Relaxed structures: CuAl2SiN4

Films of CuAl2SiN4 with (11-20) faces were cut to different thicknesses. Each has the bulk's composition, and bare surfaces. Indices refer to the conventional cell of the ordered crystal (P-6m2). The in-plane lattice was held at the bulk's, and all atoms relaxed.

The (11-20) surface of CuAl2SiN4 (P-6m2), 4.7 Å film, relaxed in PBEsol (GPAW):
24
Lattice="9.1287 0 0 0 5.4997 0 0 0 16.1649" pbc="T T F"
N 4.564 0.904 6.08
Cu 4.564 4.53 6.389
Al 2.744 0.809 6.529
Al 6.384 0.809 6.529
N 1.788 4.733 6.459
N 7.341 4.733 6.459
N 0 2.676 6.659
Si 0 4.41 6.674
N 0 0.071 8.082
Si 0 1.806 8.082
Cu 4.564 1.839 8.082
N 2.586 1.876 8.082
N 6.542 1.876 8.082
Al 2.489 3.778 8.082
N 4.564 3.767 8.082
Al 6.64 3.778 8.082
N 0 2.676 9.506
Si 0 4.41 9.491
Al 2.744 0.809 9.636
Al 6.384 0.809 9.636
N 1.788 4.733 9.706
N 7.341 4.733 9.706
Cu 4.564 4.53 9.776
N 4.564 0.904 10.085

The (11-20) surface of CuAl2SiN4 (P-6m2), 6.3 Å film, relaxed in PBEsol (GPAW):
32
Lattice="9.1287 0 0 0 5.4997 0 0 0 17.7473" pbc="T T F"
Cu 4.564 4.431 5.895
N 4.564 0.812 6.031
N 1.75 4.781 6.453
N 7.378 4.781 6.453
Al 2.834 0.764 6.654
Al 6.295 0.764 6.654
N 0 2.766 6.74
Si 0 4.498 6.744
N 4.564 3.629 7.577
Al 2.57 3.683 7.817
Al 6.558 3.683 7.817
Si 0 1.867 8.111
N 0 0.129 8.237
N 2.542 1.827 8.184
N 6.587 1.827 8.184
Cu 4.564 1.921 8.456
Cu 4.564 4.671 9.291
N 0 2.879 9.51
Si 0 4.617 9.636
N 2.542 4.577 9.563
N 6.587 4.577 9.563
Al 2.57 0.933 9.93
Al 6.558 0.933 9.93
N 4.564 0.879 10.17
N 0 0.016 11.007
Si 0 1.749 11.004
Al 2.834 3.514 11.094
Al 6.295 3.514 11.094
N 1.75 2.031 11.295
N 7.378 2.031 11.295
N 4.564 3.562 11.717
Cu 4.564 1.681 11.852

The (11-20) surface of CuAl2SiN4 (P-6m2), 7.9 Å film, relaxed in PBEsol (GPAW):
40
Lattice="9.1287 0 0 0 5.4997 0 0 0 19.3298" pbc="T T F"
N 4.564 0.908 5.911
Cu 4.564 4.529 6.133
N 1.748 4.813 6.425
N 7.381 4.813 6.425
Al 2.82 0.8 6.51
Al 6.309 0.8 6.51
Si 0 4.583 6.775
N 0 2.886 6.946
N 4.564 3.74 7.798
Al 2.475 3.715 7.899
Al 6.654 3.715 7.899
N 2.533 1.825 8.054
N 6.596 1.825 8.054
Si 0 1.833 8.19
Cu 4.564 1.894 8.235
N 0 0.15 8.252
N 4.564 0.569 9.665
Al 2.622 0.783 9.665
Al 6.507 0.783 9.665
N 0 2.666 9.665
Cu 4.564 4.163 9.665
N 1.959 4.48 9.665
N 7.17 4.48 9.665
Si 0 4.581 9.665
N 0 0.15 11.078
Si 0 1.833 11.14
Cu 4.564 1.894 11.095
N 2.533 1.825 11.276
N 6.596 1.825 11.276
Al 2.475 3.715 11.43
Al 6.654 3.715 11.43
N 4.564 3.74 11.531
N 0 2.886 12.384
Si 0 4.583 12.555
Al 2.82 0.8 12.82
Al 6.309 0.8 12.82
N 1.748 4.813 12.905
N 7.381 4.813 12.905
Cu 4.564 4.529 13.197
N 4.564 0.908 13.419
